Relaxed structures from a DFT study of Ga in place of Al at the 180° domain wall on (10-10) in wurtzite AlN

They can include metastable forms and reference structures, such as a clean host or a free molecule. Learned potentials proposed many of the starting structures, and made any amorphous part.

The defect with the wall at one place (Al215GaN216), relaxed in r2SCAN+rVV10:
432
Lattice="14.9181 0 0 0 12.4148 0 -0.0006 1.5534 24.2525" pbc="T T T"
N 2.71 2.242 0.939
Al 4.63 2.243 0.945
N 7.683 2.242 0.939
Al 9.603 2.243 0.945
N 12.656 2.242 0.939
Al 14.576 2.243 0.946
N 2.71 5.346 0.939
Al 4.63 5.346 0.945
N 7.683 5.346 0.939
Al 9.603 5.346 0.946
N 12.655 5.346 0.94
Al 14.575 5.347 0.947
N 2.71 8.45 0.939
Al 4.631 8.45 0.945
N 7.683 8.45 0.939
Al 9.603 8.45 0.945
N 12.655 8.45 0.94
Al 14.576 8.45 0.947
N 2.71 11.554 0.938
Al 4.63 11.554 0.945
N 7.683 11.554 0.939
Al 9.603 11.554 0.945
N 12.656 11.554 0.939
Al 14.576 11.554 0.946
N 0.241 0.691 1.813
Al 2.128 0.691 1.801
N 5.213 0.691 1.813
Al 7.101 0.691 1.801
N 10.186 0.691 1.813
Al 12.074 0.691 1.802
N 0.241 3.794 1.813
Al 2.129 3.795 1.801
N 5.213 3.794 1.813
Al 7.101 3.794 1.801
N 10.186 3.794 1.813
Al 12.074 3.794 1.802
N 0.241 6.898 1.814
Al 2.129 6.898 1.802
N 5.213 6.898 1.813
Al 7.101 6.898 1.801
N 10.186 6.898 1.813
Al 12.074 6.898 1.802
N 0.241 10.002 1.813
Al 2.128 10.002 1.801
N 5.213 10.002 1.813
Al 7.101 10.002 1.801
N 10.186 10.002 1.813
Al 12.073 10.002 1.802
N 2.72 0.691 3.601
Al 4.616 0.691 3.609
N 7.692 0.691 3.601
Al 9.589 0.691 3.609
N 12.665 0.691 3.601
Al 14.562 0.691 3.609
N 2.72 3.795 3.601
Al 4.616 3.794 3.609
N 7.692 3.795 3.601
Al 9.589 3.794 3.609
N 12.665 3.794 3.601
Al 14.562 3.794 3.609
N 2.72 6.898 3.601
Al 4.616 6.898 3.609
N 7.692 6.898 3.601
Al 9.589 6.898 3.609
N 12.665 6.898 3.602
Al 14.562 6.898 3.609
N 2.72 10.002 3.601
Al 4.616 10.002 3.609
N 7.692 10.002 3.601
Al 9.589 10.002 3.609
N 12.665 10.002 3.601
Al 14.562 10.002 3.609
N 0.233 2.243 4.497
Al 2.13 2.243 4.49
N 5.206 2.243 4.497
Al 7.102 2.243 4.49
N 10.179 2.243 4.497
Al 12.075 2.243 4.49
N 0.233 5.346 4.497
Al 2.13 5.346 4.49
N 5.206 5.346 4.497
Al 7.103 5.346 4.49
N 10.179 5.346 4.497
Al 12.075 5.346 4.49
N 0.234 8.45 4.497
Al 2.13 8.45 4.489
N 5.206 8.45 4.497
Al 7.103 8.45 4.49
N 10.179 8.45 4.497
Al 12.075 8.45 4.49
N 0.233 11.554 4.497
Al 2.13 11.554 4.49
N 5.206 11.554 4.497
Al 7.103 11.554 4.49
N 10.179 11.554 4.498
Al 12.075 11.554 4.49
N 2.727 2.243 6.285
Al 4.615 2.243 6.297
N 7.699 2.243 6.286
Al 9.587 2.243 6.297
N 12.672 2.243 6.286
Al 14.56 2.243 6.297
N 2.727 5.347 6.285
Al 4.615 5.346 6.297
N 7.7 5.346 6.285
Al 9.588 5.346 6.297
N 12.672 5.346 6.286
Al 14.56 5.347 6.297
N 2.727 8.45 6.285
Al 4.615 8.45 6.297
N 7.699 8.45 6.285
Al 9.587 8.45 6.297
N 12.672 8.45 6.285
Al 14.56 8.45 6.297
N 2.727 11.554 6.285
Al 4.615 11.554 6.297
N 7.699 11.554 6.286
Al 9.587 11.554 6.297
N 12.672 11.554 6.286
Al 14.56 11.554 6.297
N 0.224 0.691 7.159
Al 2.144 0.691 7.153
N 5.196 0.691 7.16
Al 7.117 0.691 7.153
N 10.169 0.691 7.16
Al 12.089 0.691 7.154
N 0.224 3.795 7.159
Al 2.144 3.795 7.153
N 5.197 3.795 7.16
Al 7.117 3.795 7.154
N 10.169 3.795 7.16
Al 12.089 3.795 7.154
N 0.224 6.899 7.159
Al 2.144 6.899 7.153
N 5.196 6.898 7.16
Al 7.117 6.898 7.153
N 10.169 6.898 7.16
Al 12.089 6.898 7.153
N 0.224 10.002 7.159
Al 2.144 10.002 7.153
N 5.196 10.002 7.16
Al 7.117 10.002 7.153
N 10.169 10.002 7.16
Al 12.089 10.002 7.153
Al 0.323 0.691 9.037
N 2.243 0.691 9.032
Al 5.295 0.691 9.038
N 7.215 0.691 9.032
Al 10.268 0.691 9.038
N 12.188 0.691 9.032
Al 0.323 3.795 9.037
N 2.243 3.795 9.032
Al 5.296 3.795 9.038
N 7.215 3.795 9.032
Al 10.268 3.795 9.038
N 12.188 3.795 9.032
Al 0.323 6.899 9.037
N 2.243 6.899 9.032
Al 5.296 6.899 9.038
N 7.216 6.899 9.032
Al 10.268 6.899 9.038
N 12.188 6.899 9.032
Al 0.323 10.002 9.037
N 2.243 10.002 9.032
Al 5.296 10.002 9.038
N 7.216 10.002 9.032
Al 10.268 10.002 9.038
N 12.188 10.002 9.032
Al 2.824 2.243 9.895
N 4.712 2.243 9.906
Al 7.797 2.243 9.896
N 9.685 2.243 9.906
Al 12.77 2.243 9.896
N 14.658 2.243 9.905
Al 2.825 5.347 9.895
N 4.713 5.347 9.906
Al 7.797 5.347 9.896
N 9.685 5.347 9.906
Al 12.769 5.347 9.895
N 14.658 5.348 9.904
Al 2.824 8.45 9.896
N 4.713 8.45 9.907
Al 7.797 8.45 9.896
N 9.685 8.45 9.906
Al 12.769 8.45 9.896
N 14.658 8.45 9.906
Al 2.825 11.554 9.895
N 4.713 11.554 9.906
Al 7.797 11.554 9.896
N 9.685 11.554 9.906
Al 12.769 11.554 9.895
N 14.658 11.553 9.904
Al 0.337 2.243 11.699
N 2.233 2.243 11.695
Al 5.311 2.243 11.7
N 7.206 2.243 11.695
Al 10.283 2.243 11.7
N 12.179 2.243 11.695
Al 0.338 5.349 11.697
N 2.234 5.347 11.694
Al 5.311 5.347 11.7
N 7.206 5.347 11.695
Al 10.283 5.347 11.7
N 12.178 5.348 11.694
Al 0.338 8.45 11.7
N 2.233 8.45 11.695
Al 5.311 8.45 11.701
N 7.206 8.451 11.695
Al 10.284 8.45 11.7
N 12.179 8.45 11.694
Al 0.338 11.552 11.697
N 2.234 11.553 11.694
Al 5.311 11.554 11.7
N 7.206 11.554 11.694
Al 10.283 11.554 11.7
N 12.178 11.553 11.694
Al 2.821 3.796 12.588
N 4.72 3.796 12.591
Al 7.793 3.795 12.588
N 9.691 3.795 12.59
Al 12.765 3.796 12.588
N 14.664 3.798 12.585
Al 2.82 6.899 12.589
N 4.719 6.899 12.591
Al 7.793 6.899 12.589
N 9.692 6.899 12.591
Al 12.765 6.899 12.589
N 14.665 6.899 12.591
Al 2.82 10.002 12.589
N 4.719 10.002 12.591
Al 7.793 10.002 12.589
N 9.692 10.002 12.591
Al 12.765 10.002 12.589
N 14.665 10.002 12.59
Al 2.821 13.105 12.588
N 4.72 13.106 12.591
Al 7.793 13.106 12.588
N 9.691 13.106 12.59
Al 12.765 13.105 12.588
N 14.665 13.103 12.585
Al 0.337 3.8 14.376
N 2.235 3.795 14.383
Al 5.312 3.796 14.382
N 7.208 3.796 14.382
Al 10.278 3.796 14.383
N 12.173 3.798 14.381
Al 0.335 6.899 14.383
N 2.234 6.899 14.383
Al 5.308 6.899 14.384
N 7.206 6.899 14.383
Al 10.281 6.899 14.384
N 12.179 6.899 14.383
Al 0.335 10.002 14.383
N 2.233 10.003 14.383
Al 5.308 10.002 14.384
N 7.206 10.002 14.383
Al 10.281 10.002 14.384
N 12.179 10.002 14.383
Al 0.337 13.101 14.376
N 2.235 13.106 14.383
Al 5.312 13.105 14.382
N 7.208 13.105 14.382
Al 10.278 13.105 14.383
N 12.174 13.104 14.381
N 14.649 2.243 15.235
Al 2.834 2.243 15.271
N 4.729 2.243 15.275
Al 7.794 2.243 15.279
N 9.692 2.244 15.279
Al 12.757 2.244 15.274
Al 2.823 5.347 15.279
N 4.721 5.347 15.28
Al 7.795 5.348 15.278
N 9.691 5.348 15.279
Al 12.765 5.347 15.279
N 14.665 5.347 15.28
Al 2.821 8.451 15.279
N 4.719 8.451 15.28
Al 7.794 8.451 15.279
N 9.693 8.451 15.28
Al 12.767 8.451 15.279
N 14.665 8.451 15.279
Al 2.823 11.555 15.279
N 4.721 11.554 15.28
Al 7.795 11.553 15.278
N 9.691 11.553 15.279
Al 12.765 11.555 15.279
N 14.665 11.554 15.28
Ga 0.343 2.243 17.073
N 2.292 2.243 17.071
Al 5.309 2.244 17.072
N 7.207 2.244 17.072
Al 10.28 2.244 17.072
N 12.179 2.244 17.072
N 2.234 5.347 17.072
Al 5.312 5.349 17.072
N 7.209 5.348 17.071
Al 10.278 5.349 17.072
Al 0.336 5.356 17.072
N 12.174 5.35 17.07
Al 0.335 8.451 17.072
N 2.233 8.451 17.071
Al 5.308 8.451 17.072
N 7.206 8.451 17.071
Al 10.28 8.451 17.072
N 12.178 8.451 17.071
Al 0.336 11.546 17.072
N 2.234 11.555 17.072
Al 5.312 11.553 17.072
N 7.209 11.554 17.071
Al 10.278 11.553 17.072
N 12.174 11.552 17.07
Al 2.835 3.802 17.971
N 4.73 3.799 17.97
Al 7.795 3.796 17.967
N 9.693 3.796 17.968
Al 12.757 3.8 17.97
N 14.648 3.834 17.991
Al 2.823 6.9 17.967
N 4.72 6.899 17.968
Al 7.795 6.9 17.967
N 9.692 6.9 17.969
Al 12.766 6.9 17.966
N 14.664 6.903 17.969
Al 2.822 10.002 17.967
N 4.72 10.002 17.968
Al 7.795 10.002 17.967
N 9.692 10.002 17.969
Al 12.766 10.002 17.966
N 14.664 9.998 17.969
Al 2.835 13.1 17.971
N 4.729 13.103 17.97
Al 7.795 13.106 17.967
N 9.693 13.106 17.968
Al 12.757 13.102 17.969
N 14.648 13.067 17.991
Al 0.335 3.8 19.77
N 2.234 3.796 19.759
Al 5.311 3.797 19.764
N 7.209 3.796 19.761
Al 10.277 3.796 19.764
N 12.174 3.796 19.763
Al 0.333 6.9 19.763
N 2.233 6.899 19.759
Al 5.307 6.9 19.762
N 7.206 6.9 19.76
Al 10.28 6.9 19.762
N 12.179 6.899 19.76
Al 0.333 10.002 19.763
N 2.233 10.003 19.76
Al 5.307 10.003 19.762
N 7.206 10.003 19.76
Al 10.28 10.003 19.762
N 12.179 10.003 19.76
Al 0.335 13.102 19.771
N 2.234 13.106 19.759
Al 5.311 13.106 19.764
N 7.209 13.107 19.761
Al 10.277 13.106 19.764
N 12.174 13.106 19.763
Al 2.826 2.244 20.649
N 4.721 2.244 20.656
Al 7.798 2.244 20.652
N 9.692 2.244 20.658
Al 12.768 2.244 20.65
N 14.665 2.244 20.656
Al 2.825 5.348 20.651
N 4.72 5.348 20.657
Al 7.798 5.348 20.651
N 9.692 5.349 20.657
Al 12.769 5.348 20.652
N 14.664 5.351 20.662
Al 2.824 8.451 20.651
N 4.719 8.451 20.656
Al 7.797 8.451 20.651
N 9.693 8.451 20.657
Al 12.77 8.451 20.651
N 14.665 8.451 20.658
Al 2.825 11.554 20.651
N 4.72 11.555 20.657
Al 7.798 11.554 20.651
N 9.692 11.554 20.657
Al 12.769 11.554 20.652
N 14.665 11.552 20.662
N 2.226 2.244 22.443
N 7.198 2.244 22.445
N 12.172 2.244 22.445
N 2.226 5.348 22.445
N 7.199 5.348 22.445
N 12.171 5.348 22.446
N 2.226 8.451 22.445
N 7.198 8.451 22.444
N 12.171 8.451 22.445
N 2.226 11.555 22.445
N 7.199 11.555 22.445
N 12.171 11.555 22.446
Al 0.337 2.244 22.456
Al 5.311 2.244 22.456
Al 10.283 2.244 22.456
Al 0.338 5.349 22.459
Al 5.311 5.348 22.456
Al 10.283 5.348 22.456
Al 0.337 8.451 22.456
Al 5.31 8.451 22.455
Al 10.283 8.451 22.456
Al 0.338 11.554 22.459
Al 5.311 11.555 22.456
Al 10.283 11.555 22.456
Al 2.809 3.796 23.313
N 4.729 3.796 23.319
Al 7.782 3.796 23.313
N 9.701 3.796 23.319
Al 12.754 3.796 23.314
N 14.675 3.796 23.32
Al 2.809 6.9 23.313
N 4.729 6.9 23.319
Al 7.782 6.9 23.313
N 9.702 6.9 23.32
Al 12.755 6.9 23.314
N 14.675 6.9 23.321
Al 2.809 10.003 23.313
N 4.729 10.003 23.319
Al 7.782 10.003 23.313
N 9.701 10.003 23.32
Al 12.754 10.003 23.314
N 14.674 10.002 23.321
Al 2.809 13.107 23.312
N 4.729 13.107 23.319
Al 7.782 13.107 23.313
N 9.702 13.107 23.319
Al 12.755 13.107 23.313
N 14.675 13.107 23.32

The defect with the wall at one place (Al215GaN216), relaxed in r2SCAN+rVV10:
432
Lattice="14.9181 0 0 0 12.4148 0 -0.0006 1.5534 24.2525" pbc="T T T"
N 2.722 2.243 0.94
Al 4.642 2.243 0.947
N 7.695 2.243 0.941
Al 9.615 2.243 0.947
N 12.668 2.243 0.94
Al 14.588 2.243 0.946
N 2.722 5.346 0.94
Al 4.642 5.346 0.947
N 7.695 5.346 0.941
Al 9.615 5.346 0.947
N 12.668 5.346 0.94
Al 14.588 5.346 0.946
N 2.722 8.45 0.941
Al 4.642 8.45 0.947
N 7.695 8.45 0.941
Al 9.615 8.45 0.947
N 12.668 8.45 0.941
Al 14.588 8.45 0.946
N 2.722 11.554 0.941
Al 4.642 11.554 0.947
N 7.695 11.554 0.941
Al 9.615 11.554 0.947
N 12.668 11.554 0.941
Al 14.588 11.554 0.946
N 0.253 0.691 1.813
Al 2.141 0.691 1.804
N 5.225 0.691 1.815
Al 7.113 0.691 1.804
N 10.198 0.691 1.815
Al 12.086 0.691 1.804
N 0.253 3.794 1.815
Al 2.141 3.794 1.804
N 5.225 3.794 1.815
Al 7.113 3.794 1.805
N 10.198 3.794 1.815
Al 12.086 3.794 1.805
N 0.253 6.897 1.813
Al 2.141 6.898 1.804
N 5.225 6.898 1.815
Al 7.113 6.898 1.804
N 10.198 6.898 1.815
Al 12.086 6.898 1.804
N 0.253 10.002 1.814
Al 2.141 10.002 1.804
N 5.225 10.002 1.815
Al 7.113 10.002 1.804
N 10.198 10.002 1.815
Al 12.086 10.002 1.804
N 2.732 0.692 3.603
Al 4.627 0.691 3.609
N 7.704 0.691 3.603
Al 9.599 0.691 3.609
N 12.677 0.691 3.603
Al 14.572 0.693 3.606
N 2.731 3.795 3.603
Al 4.627 3.795 3.609
N 7.704 3.794 3.603
Al 9.6 3.794 3.61
N 12.677 3.794 3.604
Al 14.572 3.794 3.609
N 2.732 6.898 3.603
Al 4.627 6.898 3.609
N 7.704 6.898 3.603
Al 9.599 6.898 3.609
N 12.677 6.898 3.603
Al 14.572 6.897 3.606
N 2.731 10.002 3.603
Al 4.627 10.002 3.609
N 7.704 10.002 3.603
Al 9.599 10.002 3.609
N 12.677 10.002 3.603
Al 14.573 10.002 3.608
N 0.245 2.243 4.499
Al 2.145 2.243 4.498
N 5.218 2.243 4.5
Al 7.117 2.243 4.498
N 10.191 2.243 4.5
Al 12.09 2.243 4.498
N 0.245 5.346 4.499
Al 2.145 5.346 4.498
N 5.218 5.346 4.5
Al 7.117 5.346 4.498
N 10.191 5.346 4.5
Al 12.09 5.346 4.498
N 0.246 8.447 4.494
Al 2.145 8.449 4.497
N 5.219 8.45 4.498
Al 7.117 8.45 4.497
N 10.19 8.45 4.5
Al 12.089 8.45 4.497
N 0.246 11.557 4.494
Al 2.145 11.555 4.497
N 5.219 11.554 4.498
Al 7.117 11.554 4.497
N 10.19 11.554 4.5
Al 12.089 11.554 4.497
N 2.731 2.243 6.291
Al 4.629 2.243 6.293
N 7.705 2.244 6.291
Al 9.602 2.243 6.293
N 12.677 2.242 6.292
Al 14.575 2.243 6.292
N 2.731 5.346 6.291
Al 4.629 5.346 6.293
N 7.705 5.346 6.291
Al 9.602 5.346 6.293
N 12.677 5.347 6.292
Al 14.575 5.346 6.292
N 2.736 8.448 6.29
Al 4.632 8.449 6.292
N 7.701 8.449 6.291
Al 9.598 8.449 6.291
Al 14.574 8.445 6.285
N 12.676 8.451 6.292
N 2.736 11.557 6.29
Al 4.632 11.555 6.292
N 7.701 11.555 6.291
Al 9.598 11.555 6.291
N 12.676 11.554 6.292
Al 14.573 11.559 6.285
N 0.262 10.002 7.143
N 0.245 0.691 7.188
Al 2.145 0.691 7.188
N 5.219 0.692 7.188
Al 7.115 0.692 7.187
N 10.189 0.691 7.188
Al 12.087 0.691 7.188
N 0.245 3.795 7.188
Al 2.143 3.795 7.188
N 5.218 3.795 7.188
Al 7.116 3.795 7.188
N 10.191 3.795 7.188
Al 12.089 3.795 7.187
N 0.245 6.899 7.188
Al 2.145 6.899 7.188
N 5.219 6.897 7.188
Al 7.115 6.897 7.187
N 10.189 6.899 7.188
Al 12.087 6.899 7.188
Al 2.153 10.002 7.183
N 5.218 10.002 7.188
Al 7.116 10.002 7.187
N 10.181 10.002 7.184
Al 12.075 10.002 7.179
N 2.736 0.694 8.979
Al 4.632 0.693 8.98
N 7.701 0.692 8.98
Al 9.598 0.693 8.98
N 12.676 0.691 8.98
Al 14.574 0.7 8.98
N 2.732 3.795 8.98
Al 4.63 3.795 8.981
N 7.704 3.795 8.98
Al 9.602 3.795 8.981
N 12.676 3.795 8.98
Al 14.575 3.795 8.981
N 2.736 6.896 8.979
Al 4.632 6.897 8.98
N 7.701 6.897 8.98
Al 9.598 6.897 8.98
N 12.676 6.899 8.98
Al 14.574 6.89 8.98
N 2.731 10.002 8.98
Al 4.63 10.002 8.981
N 7.703 10.002 8.98
Al 9.601 10.002 8.981
N 12.618 10.002 8.98
Ga 14.567 10.002 8.981
N 0.246 2.247 9.877
Al 2.144 2.244 9.875
N 5.218 2.244 9.877
Al 7.115 2.244 9.876
N 10.19 2.243 9.877
Al 12.088 2.244 9.876
N 0.246 5.343 9.877
Al 2.144 5.346 9.875
N 5.218 5.346 9.877
Al 7.115 5.346 9.876
N 10.19 5.346 9.877
Al 12.088 5.346 9.876
N 0.262 8.412 9.899
Al 2.153 8.446 9.878
N 10.181 8.447 9.879
Al 12.075 8.444 9.88
N 5.218 8.45 9.877
Al 7.115 8.45 9.876
N 0.262 11.592 9.899
Al 2.153 11.558 9.878
N 5.218 11.555 9.877
Al 7.115 11.554 9.876
N 10.181 11.558 9.879
Al 12.075 11.561 9.88
N 2.731 2.243 11.669
Al 4.63 2.244 11.671
N 7.704 2.244 11.669
Al 9.603 2.244 11.671
N 12.677 2.243 11.668
Al 14.577 2.244 11.671
N 2.731 5.347 11.669
Al 4.63 5.347 11.671
N 7.704 5.347 11.669
Al 9.603 5.347 11.671
N 12.677 5.347 11.668
Al 14.577 5.346 11.671
Al 9.599 8.45 11.672
Al 14.575 8.446 11.679
N 2.736 8.45 11.672
Al 4.633 8.45 11.672
N 7.701 8.45 11.67
N 12.676 8.45 11.668
N 2.736 11.555 11.672
Al 4.633 11.555 11.672
N 7.701 11.555 11.67
Al 9.599 11.555 11.672
N 12.676 11.555 11.668
Al 14.575 11.559 11.679
N 0.245 3.795 12.566
Al 2.14 3.795 12.559
N 5.217 3.795 12.566
Al 7.113 3.795 12.559
N 10.191 3.795 12.565
Al 12.086 3.795 12.559
N 0.245 6.895 12.571
Al 2.141 6.898 12.56
N 5.218 6.898 12.566
Al 7.112 6.898 12.56
N 10.19 6.898 12.566
Al 12.085 6.898 12.56
N 0.245 10.002 12.565
Al 2.142 10.002 12.559
N 5.219 10.002 12.566
Al 7.112 10.002 12.56
N 10.188 10.002 12.565
Al 12.084 10.002 12.558
N 0.245 13.109 12.571
Al 2.141 13.106 12.56
N 5.218 13.107 12.566
Al 7.112 13.107 12.56
N 10.19 13.106 12.566
Al 12.085 13.107 12.56
N 2.738 3.795 14.354
Al 4.627 3.795 14.364
N 7.711 3.795 14.353
Al 9.6 3.795 14.364
N 12.684 3.795 14.354
Al 14.572 3.795 14.365
N 2.739 6.898 14.355
Al 4.627 6.899 14.365
N 7.711 6.899 14.354
Al 9.599 6.899 14.365
N 12.684 6.899 14.354
Al 14.572 6.897 14.367
N 2.738 10.003 14.354
Al 4.626 10.003 14.365
N 7.711 10.003 14.354
Al 9.599 10.003 14.364
N 12.684 10.003 14.353
Al 14.572 10.003 14.365
N 2.739 13.107 14.355
Al 4.627 13.107 14.365
N 7.711 13.106 14.354
Al 9.599 13.107 14.365
N 12.684 13.107 14.354
Al 14.572 13.108 14.367
N 0.235 2.244 15.23
Al 2.155 2.244 15.223
N 5.208 2.244 15.228
Al 7.128 2.244 15.222
N 10.181 2.244 15.228
Al 12.101 2.244 15.222
N 0.235 5.346 15.23
Al 2.155 5.347 15.223
N 5.208 5.347 15.228
Al 7.128 5.347 15.222
N 10.181 5.347 15.228
Al 12.1 5.347 15.222
N 0.235 8.451 15.229
Al 2.155 8.451 15.222
N 5.208 8.451 15.228
Al 7.128 8.451 15.222
N 10.181 8.451 15.228
Al 12.101 8.451 15.222
N 0.235 11.554 15.229
Al 2.155 11.555 15.222
N 5.208 11.555 15.228
Al 7.128 11.555 15.222
N 10.181 11.554 15.228
Al 12.101 11.554 15.222
Al 0.335 2.244 17.108
N 2.255 2.244 17.101
Al 5.307 2.244 17.107
N 7.227 2.244 17.1
Al 10.28 2.244 17.107
N 12.2 2.244 17.1
Al 0.335 5.347 17.108
N 2.255 5.347 17.101
Al 5.307 5.347 17.107
N 7.227 5.347 17.1
Al 10.28 5.347 17.107
N 12.2 5.347 17.1
Al 0.334 8.451 17.107
N 2.254 8.451 17.101
Al 5.307 8.451 17.107
N 7.227 8.451 17.1
Al 10.28 8.451 17.106
N 12.2 8.451 17.1
Al 0.334 11.555 17.107
N 2.254 11.555 17.101
Al 5.307 11.555 17.107
N 7.227 11.555 17.1
Al 10.28 11.555 17.106
N 12.2 11.555 17.1
Al 2.837 3.795 17.963
N 4.724 3.795 17.975
Al 7.809 3.795 17.963
N 9.697 3.795 17.975
Al 12.782 3.796 17.963
N 14.669 3.795 17.976
Al 2.836 6.899 17.963
N 4.724 6.899 17.975
Al 7.809 6.899 17.963
N 9.697 6.899 17.974
Al 12.782 6.899 17.963
N 14.67 6.899 17.975
Al 2.836 10.003 17.963
N 4.724 10.003 17.974
Al 7.809 10.003 17.963
N 9.697 10.003 17.974
Al 12.782 10.003 17.963
N 14.67 10.003 17.975
Al 2.836 13.107 17.963
N 4.724 13.107 17.975
Al 7.809 13.107 17.963
N 9.697 13.106 17.974
Al 12.782 13.106 17.963
N 14.669 13.107 17.975
Al 0.349 3.796 19.771
N 2.245 3.796 19.763
Al 5.321 3.796 19.77
N 7.218 3.796 19.763
Al 10.294 3.796 19.77
N 12.19 3.796 19.763
Al 0.348 6.899 19.77
N 2.245 6.899 19.763
Al 5.321 6.899 19.77
N 7.218 6.899 19.762
Al 10.294 6.899 19.77
N 12.19 6.899 19.762
Al 0.348 10.003 19.77
N 2.245 10.003 19.763
Al 5.321 10.003 19.77
N 7.218 10.003 19.762
Al 10.294 10.003 19.77
N 12.19 10.003 19.762
Al 0.348 13.107 19.77
N 2.245 13.107 19.763
Al 5.321 13.107 19.77
N 7.218 13.107 19.762
Al 10.294 13.107 19.77
N 12.19 13.107 19.762
Al 2.835 2.244 20.651
N 4.731 2.244 20.659
Al 7.808 2.244 20.651
N 9.704 2.244 20.659
Al 12.78 2.244 20.651
N 14.677 2.244 20.659
Al 2.835 5.348 20.651
N 4.731 5.348 20.659
Al 7.808 5.348 20.651
N 9.704 5.348 20.659
Al 12.78 5.348 20.651
N 14.677 5.348 20.659
Al 2.835 8.451 20.651
N 4.731 8.451 20.659
Al 7.808 8.451 20.651
N 9.704 8.451 20.659
Al 12.78 8.451 20.651
N 14.677 8.451 20.659
Al 2.835 11.555 20.651
N 4.731 11.555 20.659
Al 7.808 11.555 20.651
N 9.704 11.555 20.659
Al 12.78 11.555 20.651
N 14.677 11.555 20.659
N 2.238 2.244 22.447
N 7.21 2.244 22.447
N 12.183 2.244 22.447
N 2.238 5.348 22.447
N 7.21 5.348 22.447
N 12.183 5.348 22.447
N 2.238 8.451 22.447
N 7.21 8.451 22.447
N 12.183 8.451 22.447
N 2.238 11.555 22.447
N 7.21 11.555 22.447
N 12.183 11.555 22.447
Al 0.35 2.244 22.459
Al 5.323 2.244 22.459
Al 10.295 2.244 22.459
Al 0.35 5.348 22.458
Al 5.323 5.348 22.458
Al 10.295 5.348 22.458
Al 0.35 8.451 22.458
Al 5.323 8.451 22.459
Al 10.295 8.451 22.458
Al 0.35 11.555 22.458
Al 5.323 11.555 22.459
Al 10.295 11.555 22.458
Al 2.821 3.796 23.315
N 4.741 3.796 23.321
Al 7.793 3.796 23.315
N 9.713 3.796 23.321
Al 12.766 3.796 23.314
N 14.686 3.796 23.32
Al 2.821 6.899 23.315
N 4.741 6.899 23.321
Al 7.793 6.899 23.315
N 9.713 6.899 23.321
Al 12.766 6.899 23.314
N 14.686 6.899 23.32
Al 2.821 10.003 23.315
N 4.741 10.003 23.321
Al 7.793 10.003 23.315
N 9.713 10.003 23.321
Al 12.766 10.003 23.315
N 14.686 10.003 23.321
Al 2.821 13.107 23.315
N 4.741 13.107 23.321
Al 7.793 13.107 23.315
N 9.713 13.107 23.321
Al 12.766 13.107 23.315
N 14.686 13.107 23.321
